Relaxed structures from a DFT study of the (11-25) twin boundary in WC-type MoP

They can include metastable forms and reference structures, such as a clean host or a free molecule. Learned potentials proposed many of the starting structures, and made any amorphous part.

One form of the boundary (42 Mo and 42 P atoms), relaxed in r2SCAN:
84
Lattice="5.6036 0 0 -2.8018 8.6913 0 0 0 25.6946" pbc="T T T"
Mo 2.97 6.992 0.172
P -0.778 3.408 0.51
Mo 0.18 8.5 0.794
P 2.025 4.917 1.092
Mo 0.158 1.333 1.388
P -0.766 6.425 1.669
Mo 2.975 2.835 1.985
P 2.076 7.921 2.259
Mo 0.14 4.307 2.583
P 2.047 0.764 2.861
Mo 2.99 5.831 3.119
P 4.797 2.172 3.536
Mo 0.18 7.362 3.747
P 1.954 3.715 4.061
Mo 0.245 0.136 4.3
P -0.71 5.327 4.604
Mo 2.913 1.774 4.987
P 2.039 6.831 5.184
Mo -0.04 2.858 5.73
Mo 3.104 4.696 5.93
P -0.724 8.34 5.887
P 0.815 4.723 6.933
P 3.54 2.722 7.23
Mo 2.774 7.936 7.188
P 0.78 1.513 7.833
Mo -0.277 6.655 7.766
Mo 2.621 4.993 8.463
P 0.792 8.641 8.568
Mo -0.181 3.547 8.865
P -2.063 7.08 9.246
Mo 2.642 2.004 9.427
P 0.747 5.638 9.833
Mo -0.176 0.544 10.048
P 3.599 4.062 10.404
Mo -0.166 7.72 10.686
P 0.765 2.616 10.928
Mo 2.634 6.192 11.31
P 3.58 1.091 11.541
Mo -0.17 4.687 11.879
P -2.052 8.3 12.146
Mo 2.638 3.178 12.452
P 0.759 6.79 12.764
Mo -0.168 1.699 13.019
P 3.58 5.283 13.357
Mo 2.621 0.192 13.641
P 0.777 3.774 13.94
Mo 2.644 7.358 14.235
P 3.568 2.266 14.516
Mo -0.174 5.856 14.832
P 0.726 0.77 15.107
Mo 2.661 4.384 15.43
P 0.755 7.928 15.708
Mo -0.188 2.861 15.966
P -1.995 6.519 16.383
Mo 2.622 1.33 16.595
P 0.848 4.976 16.908
Mo 2.557 8.555 17.148
P 3.512 3.364 17.451
Mo -0.111 6.917 17.834
P 0.763 1.86 18.032
Mo 2.842 5.833 18.577
P 3.526 0.351 18.734
Mo -0.302 3.995 18.777
P 1.987 3.968 19.781
Mo 0.027 0.755 20.035
P -0.738 5.969 20.077
Mo 3.079 2.037 20.613
P 2.021 7.178 20.681
Mo 0.181 3.698 21.311
P 2.009 0.051 21.416
Mo 2.983 5.144 21.713
P 4.865 1.611 22.093
Mo 0.16 6.687 22.274
P 2.055 3.054 22.68
Mo -2.626 8.147 22.896
P -0.797 4.629 23.252
Mo 2.968 0.971 23.533
P 2.036 6.075 23.775
Mo 0.167 2.499 24.158
P -0.778 7.6 24.388
Mo 2.972 4.005 24.727
P 4.854 0.391 24.994
Mo 0.164 5.513 25.299
P 2.042 1.901 25.611

One form of the boundary (40 Mo and 40 P atoms), relaxed in r2SCAN:
80
Lattice="5.6036 0 0 -2.8018 8.6913 0 0 0 24.7906" pbc="T T T"
P 3.142 3.011 0.183
Mo -1.504 8.098 0.473
P 0.35 4.486 0.78
Mo 4.089 0.916 1.051
P 3.159 6.024 1.378
Mo 1.302 2.395 1.665
P 0.37 7.515 1.959
Mo 4.072 3.909 2.251
P 0.353 0.33 2.552
Mo 1.27 5.41 2.835
P 3.186 1.789 3.192
Mo -1.51 6.95 3.451
P 0.293 3.258 3.716
Mo 1.319 8.397 4.007
P 3.164 4.859 4.318
Mo 1.364 1.325 4.636
P 0.326 6.348 4.959
Mo 4.008 2.874 5.257
P -2.413 8.02 5.529
Mo 1.328 4.104 5.658
Mo -1.784 5.793 6.388
P 2.218 2.024 6.928
Mo 1.495 7.047 6.977
P -0.595 3.945 7.167
P 5.152 0.429 7.868
Mo 1.576 4.026 8.263
P -0.48 7.543 8.37
Mo 4.211 2.427 8.763
P 2.565 6.049 8.945
Mo 1.486 0.973 9.232
P -0.335 4.549 9.675
Mo 1.466 8.11 9.882
P 2.446 3.018 10.245
Mo -1.274 6.615 10.491
P -0.358 1.49 10.779
Mo 1.53 5.13 11.135
P 2.428 0.028 11.355
Mo 4.328 3.586 11.714
P 2.436 7.206 11.964
Mo 1.505 2.098 12.278
P -0.34 5.681 12.578
Mo 4.306 0.593 12.868
P 2.451 4.205 13.176
Mo -1.287 7.776 13.446
P -0.357 2.667 13.774
Mo 1.5 6.296 14.06
P 2.432 1.177 14.354
Mo -1.27 4.782 14.646
P 2.449 8.361 14.947
Mo 1.532 3.281 15.231
P -0.385 6.902 15.588
Mo 4.312 1.742 15.847
P 2.509 5.433 16.111
Mo 1.483 0.295 16.403
P -0.362 3.833 16.713
Mo 1.438 7.366 17.032
P 2.476 2.343 17.355
Mo -1.206 5.817 17.652
P 5.215 0.671 17.924
Mo 1.474 4.587 18.054
Mo 4.586 2.898 18.783
P 0.584 6.668 19.323
Mo 1.307 1.645 19.372
P 3.396 4.746 19.562
P -2.35 8.262 20.263
Mo 1.225 4.665 20.658
P 3.281 1.148 20.766
Mo -1.409 6.264 21.158
P 0.237 2.643 21.34
Mo 1.316 7.718 21.628
P 3.137 4.143 22.07
Mo 1.336 0.581 22.278
P 0.356 5.674 22.641
Mo 4.076 2.076 22.887
P 3.16 7.201 23.175
Mo 1.272 3.562 23.53
P 0.374 8.663 23.75
Mo -1.526 5.105 24.109
P 0.366 1.485 24.36
Mo 1.297 6.593 24.673

One form of the boundary (44 Mo and 44 P atoms), relaxed in r2SCAN:
88
Lattice="5.6036 0 0 -2.8018 8.6913 0 0 0 26.6233" pbc="T T T"
Mo 2.276 6.094 0.119
P 4.133 2.497 0.421
Mo -0.52 7.602 0.715
P 1.331 4.003 0.982
Mo 5.08 0.411 1.337
P -1.454 5.519 1.599
Mo 2.259 1.935 1.916
P 1.346 7.012 2.213
Mo -0.525 3.404 2.477
P -1.427 8.519 2.798
Mo 2.265 4.887 3.031
P 4.113 1.341 3.419
Mo -0.54 6.441 3.654
P 1.29 2.815 4.034
Mo 2.329 7.956 4.325
P 4.108 4.306 4.507
Mo 2.215 0.728 4.859
P 1.418 5.862 5.048
Mo -0.59 2.236 5.497
P -1.409 7.317 5.925
Mo 2.296 3.791 6.009
P 4.02 0.142 6.306
Mo -0.484 5.199 6.454
Mo 0.533 0.257 7.484
P 1.593 5.51 7.485
P 4.265 3.348 7.628
P 1.499 2.37 8.237
Mo 0.494 7.487 8.226
Mo 3.488 5.978 8.746
P 4.246 0.845 9.036
Mo 0.464 4.411 9.29
P -1.371 8.064 9.573
Mo 3.335 2.884 9.861
P 1.497 6.519 10.202
Mo 0.532 1.461 10.446
P -1.359 5.002 10.755
Mo 0.515 8.605 11.094
P 1.462 3.513 11.348
Mo -2.258 7.119 11.679
P 4.269 1.992 11.943
Mo 0.519 5.597 12.245
P 1.447 0.519 12.55
Mo 3.333 4.094 12.828
P 1.459 7.691 13.148
Mo 0.526 2.597 13.431
P -1.331 6.194 13.732
Mo 3.321 1.09 14.026
P 1.471 4.688 14.294
Mo -2.278 8.28 14.649
P 4.256 3.172 14.91
Mo 0.543 6.756 15.228
P 1.455 1.679 15.525
Mo 3.327 5.287 15.789
P 4.229 0.172 16.11
Mo 0.537 3.804 16.343
P -1.311 7.35 16.731
Mo 3.341 2.25 16.966
P 1.512 5.876 17.345
Mo 0.472 0.736 17.637
P -1.307 4.385 17.819
Mo 0.586 7.963 18.17
P 1.384 2.829 18.36
Mo 3.391 6.455 18.809
P 4.21 1.374 19.237
Mo 0.506 4.901 19.321
P -1.218 8.549 19.618
Mo 3.286 3.492 19.766
P 1.209 3.181 20.797
Mo 2.269 8.434 20.795
P -1.464 5.343 20.94
Mo 2.308 1.204 21.537
P 1.302 6.321 21.548
Mo -0.686 2.713 22.057
P -1.444 7.846 22.348
Mo 2.338 4.28 22.602
P 4.173 0.627 22.884
Mo -0.534 5.807 23.173
P 1.305 2.172 23.514
Mo 2.27 7.23 23.757
P 4.161 3.689 24.067
Mo 2.287 0.086 24.406
P 1.34 5.178 24.659
Mo 5.06 1.573 24.991
P -1.468 6.699 25.255
Mo 2.283 3.094 25.557
P 1.355 8.173 25.862
Mo -0.531 4.598 26.14
P 1.343 1.001 26.46

One form of the boundary (82 Mo and 82 P atoms), relaxed in r2SCAN:
164
Lattice="11.2072 0 0 2.8018 8.6913 0 0 0 24.8882" pbc="T T T"
Mo 3.722 6.287 0.234
Mo 9.3 6.281 0.218
P 5.589 2.715 0.539
P 11.192 2.703 0.533
Mo 6.507 7.777 0.787
Mo 12.139 7.788 0.771
P 8.361 4.168 1.121
P 2.775 4.223 1.206
Mo 6.486 0.638 1.416
Mo 0.919 0.658 1.411
P 11.16 5.708 1.704
P 5.522 5.671 1.803
Mo 3.736 2.116 2.02
Mo 9.319 2.076 1.993
P 2.856 7.219 2.256
P 8.385 7.201 2.295
Mo 6.506 3.588 2.641
Mo 12.12 3.585 2.641
P 2.846 0.067 2.833
P 8.391 0.059 2.789
Mo 9.219 5.078 3.147
Mo 3.648 5.102 3.289
P 11.144 1.508 3.688
P 5.55 1.562 3.681
Mo 6.578 6.632 3.696
Mo 12.222 6.794 3.655
P 8.279 2.616 4.105
P 2.792 2.917 4.131
Mo 3.748 8.107 4.287
Mo 9.309 8.143 4.303
P 11.203 4.877 4.437
Mo 7.407 4.528 5.215
P 5.799 8.182 5.408
P 11.369 8.183 5.433
Mo 4.828 3.134 5.532
Mo 10.253 3.08 5.595
P 2.754 6.339 5.568
P 8.365 6.593 5.822
Mo 1.923 1.546 6.185
Mo 7.494 1.563 6.193
P 5.513 5.263 6.39
P 11.212 5.173 6.632
Mo 10.444 0.04 6.754
Mo 4.799 0.065 6.797
P 2.866 3.646 7.008
P 8.43 3.622 7.133
Mo 4.614 7.29 7.303
Mo 10.233 7.251 7.35
P 11.265 2.128 7.572
P 5.637 2.172 7.603
Mo 1.956 5.711 7.885
Mo 7.474 5.746 7.992
P 2.86 0.658 8.211
P 8.471 0.654 8.215
Mo 4.695 4.239 8.533
Mo 10.288 4.187 8.587
P 2.794 7.829 8.812
P 8.389 7.828 8.852
Mo 1.896 2.737 9.117
Mo 7.486 2.723 9.156
P 5.613 6.337 9.411
P 11.224 6.3 9.408
Mo 10.318 1.24 9.705
Mo 4.703 1.252 9.709
P 2.835 4.805 10.008
P 8.418 4.824 10.041
Mo 4.68 8.423 10.276
Mo 10.296 8.406 10.289
P 5.632 3.334 10.606
P 11.253 3.306 10.626
Mo 7.49 6.913 10.914
Mo 13.091 6.884 10.875
P 2.827 1.826 11.185
P 8.439 1.803 11.19
Mo 4.69 5.416 11.499
Mo 10.3 5.386 11.52
P 5.626 0.305 11.79
P 11.205 0.287 11.78
Mo 1.889 3.915 12.101
Mo 7.509 3.893 12.114
P 5.636 7.519 12.369
P 11.222 7.491 12.376
Mo 4.709 2.41 12.662
Mo 10.287 2.405 12.678
P 2.817 5.989 12.978
P 8.42 5.977 12.984
Mo 1.87 0.903 13.216
Mo 7.502 0.915 13.231
P 5.648 4.523 13.565
P 11.234 4.468 13.65
Mo 13.09 8.033 13.855
Mo 7.523 8.053 13.86
P 2.849 2.984 14.148
P 8.487 3.02 14.247
Mo 4.69 6.615 14.437
Mo 10.273 6.575 14.464
P 5.624 1.491 14.739
P 11.153 1.473 14.7
Mo 1.889 5.106 15.086
Mo 7.503 5.103 15.085
P 5.618 8.632 15.233
P 11.163 8.625 15.277
Mo 4.79 3.613 15.591
Mo 10.361 3.589 15.734
Mo 1.787 1.897 16.099
Mo 7.431 2.06 16.14
P 8.459 7.129 16.126
P 2.865 7.183 16.132
P 5.73 6.076 16.549
P 11.217 5.774 16.576
Mo 4.7 0.548 16.747
Mo 10.261 0.584 16.731
P 2.806 3.815 16.881
Mo 6.602 4.163 17.659
P 2.64 0.508 17.877
P 8.211 0.509 17.852
P 11.255 2.352 18.012
Mo 3.756 5.611 18.039
Mo 9.181 5.557 17.976
P 5.644 2.098 18.266
Mo 6.515 7.129 18.638
Mo 12.086 7.145 18.629
P 8.496 3.429 18.835
P 2.797 3.519 19.076
Mo 9.21 8.626 19.241
Mo 3.565 8.651 19.198
P 11.143 5.046 19.452
P 5.579 5.069 19.577
Mo 9.395 1.402 19.747
Mo 3.776 1.44 19.794
P 8.372 6.519 20.047
P 2.744 6.564 20.017
Mo 12.053 2.98 20.329
Mo 6.535 2.946 20.436
P 5.538 8.037 20.66
P 11.149 8.033 20.655
Mo 3.721 4.504 21.031
Mo 9.314 4.452 20.977
P 5.62 0.863 21.296
P 11.215 0.862 21.256
Mo 6.523 5.968 21.6
Mo 12.113 5.954 21.561
P 2.785 2.392 21.852
P 8.396 2.354 21.855
Mo 3.691 7.451 22.149
Mo 9.306 7.44 22.153
P 5.591 3.868 22.485
P 11.174 3.886 22.452
Mo 3.713 0.285 22.733
Mo 9.329 0.268 22.72
P 2.756 5.386 23.07
P 8.377 5.358 23.05
Mo 0.918 1.807 23.319
Mo 6.519 1.778 23.358
P 5.57 6.888 23.634
P 11.182 6.866 23.629
Mo 9.319 3.275 23.943
Mo 3.709 3.306 23.964
P 2.804 8.404 24.225
P 8.383 8.387 24.234
Mo 12.12 4.776 24.545
Mo 6.5 4.799 24.558
P 2.787 1.201 24.82
P 8.373 1.172 24.813

The cleaved cell (42 Mo and 42 P atoms, net moment 1.1 μB), relaxed in r2SCAN with forces of up to 0.21 eV/Å left:
84
Lattice="5.6036 0 0 -2.8018 8.6913 0 0 0 38.6946" pbc="T T F"
P 1.059 4.628 6.384
Mo -0.226 6.307 7.407
P 0.734 1.561 7.51
Mo 2.825 5.087 7.908
P 0.695 8.585 8.056
Mo -0.104 3.584 8.436
P -2.113 7.233 8.612
Mo 2.607 1.981 9.013
P 0.869 5.589 9.305
Mo 5.377 0.532 9.536
P 3.598 4.041 9.846
Mo -0.197 7.695 10.178
P 0.779 2.596 10.456
Mo 2.69 6.215 10.775
P 3.528 1.084 11.055
Mo -0.158 4.689 11.374
P -2.055 8.305 11.643
Mo 2.652 3.208 11.957
P 0.783 6.779 12.234
Mo -0.187 1.691 12.517
P 3.591 5.296 12.83
Mo 2.62 0.179 13.147
P 0.781 3.783 13.424
Mo 2.652 7.358 13.732
P 3.559 2.275 14.013
Mo -0.164 5.872 14.323
P 0.725 0.772 14.602
Mo 2.674 4.403 14.925
P 0.761 7.936 15.213
Mo -0.183 2.866 15.457
P -1.988 6.524 15.879
Mo 2.623 1.341 16.093
P 0.853 4.989 16.387
Mo 2.563 8.559 16.648
P 3.515 3.386 16.956
Mo -0.108 6.927 17.329
P 0.766 1.868 17.527
Mo 2.824 5.778 18.051
P 3.529 0.364 18.228
Mo -0.268 4.018 18.26
P 1.996 3.947 19.306
Mo 0.029 0.766 19.542
P -0.745 5.965 19.569
Mo 3.103 2.026 20.121
P 2.027 7.175 20.154
Mo 0.181 3.704 20.82
P 2.018 0.049 20.905
Mo 2.992 5.147 21.215
P 4.882 1.613 21.608
Mo 0.17 6.686 21.763
P 2.064 3.061 22.189
Mo -2.617 8.141 22.392
P -0.789 4.634 22.765
Mo 2.978 0.968 23.031
P 2.043 6.077 23.278
Mo 0.181 2.499 23.666
P -0.774 7.594 23.873
Mo 2.98 4.017 24.241
P 4.861 0.38 24.476
Mo 0.176 5.532 24.798
P 2.061 1.899 25.1
Mo 2.981 6.992 25.383
P -0.752 3.419 25.711
Mo 0.196 8.481 25.976
P 2.032 4.941 26.325
Mo 0.173 1.289 26.56
P -0.765 6.431 26.902
Mo 2.977 2.835 27.166
P 2.06 7.881 27.481
Mo 0.136 4.372 27.767
P 2.077 0.736 27.999
Mo 3.016 5.845 28.392
P 4.843 2.199 28.615
Mo 0.207 7.308 29.033
P 1.941 3.779 29.235
Mo 0.28 0.084 29.504
P -0.66 5.269 30.02
Mo 2.909 1.716 30.078
Mo 0.025 3.027 30.602
P 2.058 6.643 30.605
Mo 3.089 4.354 31.13
P -0.778 8.326 31.152
Mo 4.345 0.231 31.493
P 3.932 2.47 32.31
